Relaxed surfaces of MnRhZr2Te2 (P-4m2)

Miller indices refer to the conventional cell with roughly a = 4.4 Å, c = 6.2 Å. A slab's termination, or an adsorbate's site, needn't be the most stable one. Unless it was free, the lattice is the bulk crystal's, which may come from another functional.

A (101) slab (4 Mn, 4 Rh, 8 Te and 8 Zr atoms), relaxed in r2SCAN+rVV10 with the first 12 atoms held:
24
Lattice="4.3552 0 0 0 7.608 0 0 0 27.5733" pbc="T T F"
Te 0 5.052 11.071
Te 2.178 1.438 11.203
Mn 0 2.622 12.03
Rh 2.178 6.426 12.03
Zr 0 0.109 12.931
Zr 2.178 3.888 12.914
Te 0 2.559 14.642
Te 2.178 6.552 14.774
Mn 0 0.129 15.601
Rh 2.178 3.933 15.601
Zr 2.178 1.395 16.485
Zr 0 5.224 16.502
Te 2.178 3.952 7.64
Te 0 7.575 7.582
Rh 2.178 1.331 8.539
Mn 0 5.14 8.454
Zr 0 2.612 9.336
Zr 2.178 6.393 9.32
Te 0 0.077 18.247
Te 2.178 4.036 18.341
Mn 0 5.215 19.103
Rh 2.178 1.454 19.186
Zr 0 2.805 20.039
Zr 2.178 6.427 20.034

A (100) slab (8 Mn, 8 Rh, 16 Te and 16 Zr atoms), relaxed in r2SCAN+rVV10:
48
Lattice="4.3552 0 0 0 12.4762 0 0 0 32.4209" pbc="T T F"
Te 2.178 4.897 7.412
Zr 2.178 7.809 7.621
Mn 0 6.302 7.674
Te 0 1.44 9.581
Rh 2.178 3.193 9.707
Zr 0 4.735 9.654
Zr 0 10.986 9.713
Te 0 7.741 9.764
Rh 2.178 9.371 9.759
Zr 2.178 1.544 11.758
Te 2.178 4.775 11.835
Mn 0 12.406 11.823
Mn 0 6.214 11.911
Zr 2.178 7.759 11.899
Te 2.178 11.031 11.872
Te 0 1.414 13.989
Rh 2.178 3.084 13.994
Zr 0 4.66 14.019
Zr 0 10.895 14.041
Te 0 7.655 14.073
Rh 2.178 9.324 14.068
Zr 2.178 1.509 16.172
Te 2.178 4.76 16.195
Mn 0 6.209 16.238
Zr 2.178 7.747 16.249
Te 2.178 10.998 16.226
Mn 0 12.447 16.183
Te 0 1.416 18.347
Rh 2.178 3.086 18.353
Zr 0 4.657 18.38
Te 0 7.652 18.432
Rh 2.178 9.322 18.427
Zr 0 10.898 18.402
Zr 2.178 1.521 20.522
Te 2.178 4.793 20.549
Mn 0 12.452 20.51
Mn 0 6.168 20.598
Te 2.178 11.013 20.586
Zr 2.178 7.783 20.663
Te 0 1.503 22.657
Rh 2.178 3.133 22.662
Zr 0 4.748 22.708
Rh 2.178 9.431 22.714
Te 0 7.678 22.84
Zr 0 10.973 22.767
Mn 0 0.064 24.747
Zr 2.178 1.571 24.8
Te 2.178 11.135 25.009

A (101) slab (8 Mn, 8 Rh, 16 Te and 16 Zr atoms), relaxed in r2SCAN+rVV10 with the first 20 atoms held:
48
Lattice="4.3552 0 0 0 15.216 0 0 0 29.2841" pbc="T T F"
Mn 0 2.622 12.03
Rh 2.178 6.426 12.03
Mn 0 10.23 12.03
Rh 2.178 14.034 12.03
Zr 0 0.109 12.931
Zr 2.178 3.888 12.914
Zr 0 7.717 12.931
Zr 2.178 11.496 12.914
Te 0 2.559 14.642
Te 0 10.167 14.642
Te 2.178 6.552 14.774
Te 2.178 14.16 14.774
Mn 0 0.129 15.601
Rh 2.178 3.933 15.601
Mn 0 7.737 15.601
Rh 2.178 11.541 15.601
Zr 2.178 1.395 16.485
Zr 0 5.224 16.502
Zr 2.178 9.003 16.485
Zr 0 12.832 16.502
Te 2.178 4.065 7.601
Te 2.178 11.587 7.605
Te 0 15.201 7.573
Rh 2.178 1.363 8.532
Mn 0 5.068 8.527
Mn 0 12.763 8.467
Rh 2.178 8.986 8.593
Zr 0 2.666 9.342
Zr 2.178 6.413 9.347
Zr 0 10.204 9.326
Zr 2.178 14.025 9.315
Te 0 5.068 11.094
Te 0 12.663 11.071
Te 2.178 1.459 11.188
Te 2.178 9.041 11.21
Te 0 7.689 18.246
Te 0 0.071 18.254
Te 2.178 4.037 18.34
Te 2.178 11.66 18.34
Mn 0 5.219 19.101
Mn 0 12.806 19.076
Rh 2.178 1.467 19.191
Rh 2.178 9.053 19.18
Zr 0 2.804 20.048
Zr 2.178 6.427 20.033
Zr 0 10.415 20.074
Zr 2.178 14.094 20.122
Te 0 12.857 21.722

A (112) slab (5 Mn, 5 Rh, 10 Te and 10 Zr atoms), relaxed in r2SCAN+rVV10:
30
Lattice="6.1592 0 0 0 8.7664 0 0 0 23.9278" pbc="T T F"
Te 4.688 8.73 7.354
Te 4.681 4.509 7.528
Zr 1.622 8.7 7.639
Rh 3.057 2.209 7.74
Zr 1.507 4.49 7.685
Mn 3.007 6.672 7.762
Zr 4.601 2.264 9.742
Zr 4.557 6.638 9.705
Rh 0.016 0.06 9.782
Mn 0.05 4.435 9.765
Te 1.49 6.564 9.764
Te 1.517 2.324 9.851
Te 4.617 4.388 11.882
Zr 1.545 0.109 11.976
Te 4.617 0.162 12.046
Mn 3.078 2.275 11.964
Zr 1.545 4.442 11.952
Rh 3.081 6.658 11.964
Te 1.517 2.226 14.077
Rh 0.016 4.49 14.146
Mn 0.05 0.115 14.163
Zr 4.601 2.286 14.186
Zr 4.557 6.679 14.223
Te 1.49 6.753 14.164
Zr 1.507 0.06 16.243
Rh 3.057 2.341 16.188
Mn 3.007 6.645 16.166
Zr 1.622 4.617 16.289
Te 4.681 0.041 16.4
Te 4.688 4.587 16.573

A (201) slab (5 Mn, 5 Rh, 10 Te and 10 Zr atoms), relaxed in r2SCAN+rVV10 with the first 10 atoms held:
30
Lattice="4.3552 0 0 0 13.2145 0 0 0 25.3128" pbc="T T F"
Mn 0 4.454 11.136
Zr 2.178 5.912 11.645
Te 0 12.425 11.612
Rh 2.178 0.792 12.164
Zr 0 2.278 12.683
Te 2.178 8.98 12.716
Mn 0 10.344 13.192
Te 0 5.1 13.668
Zr 2.178 11.802 13.701
Rh 2.178 6.681 14.22
Te 0 0.767 7.554
Rh 2.178 2.315 8.287
Te 2.178 10.446 8.597
Zr 0 3.773 8.72
Mn 0 11.805 9.066
Te 0 6.578 9.507
Zr 2.178 0.04 9.557
Rh 2.178 8.146 10.195
Zr 0 9.592 10.602
Te 2.178 3.13 10.718
Te 2.178 1.681 14.77
Zr 0 8.227 14.793
Mn 0 3.004 15.208
Te 0 11.077 15.704
Zr 2.178 4.43 15.824
Rh 2.178 12.647 16.246
Zr 0 0.975 16.742
Te 2.178 7.387 16.966
Mn 0 8.958 17.114
Zr 2.178 10.317 17.648
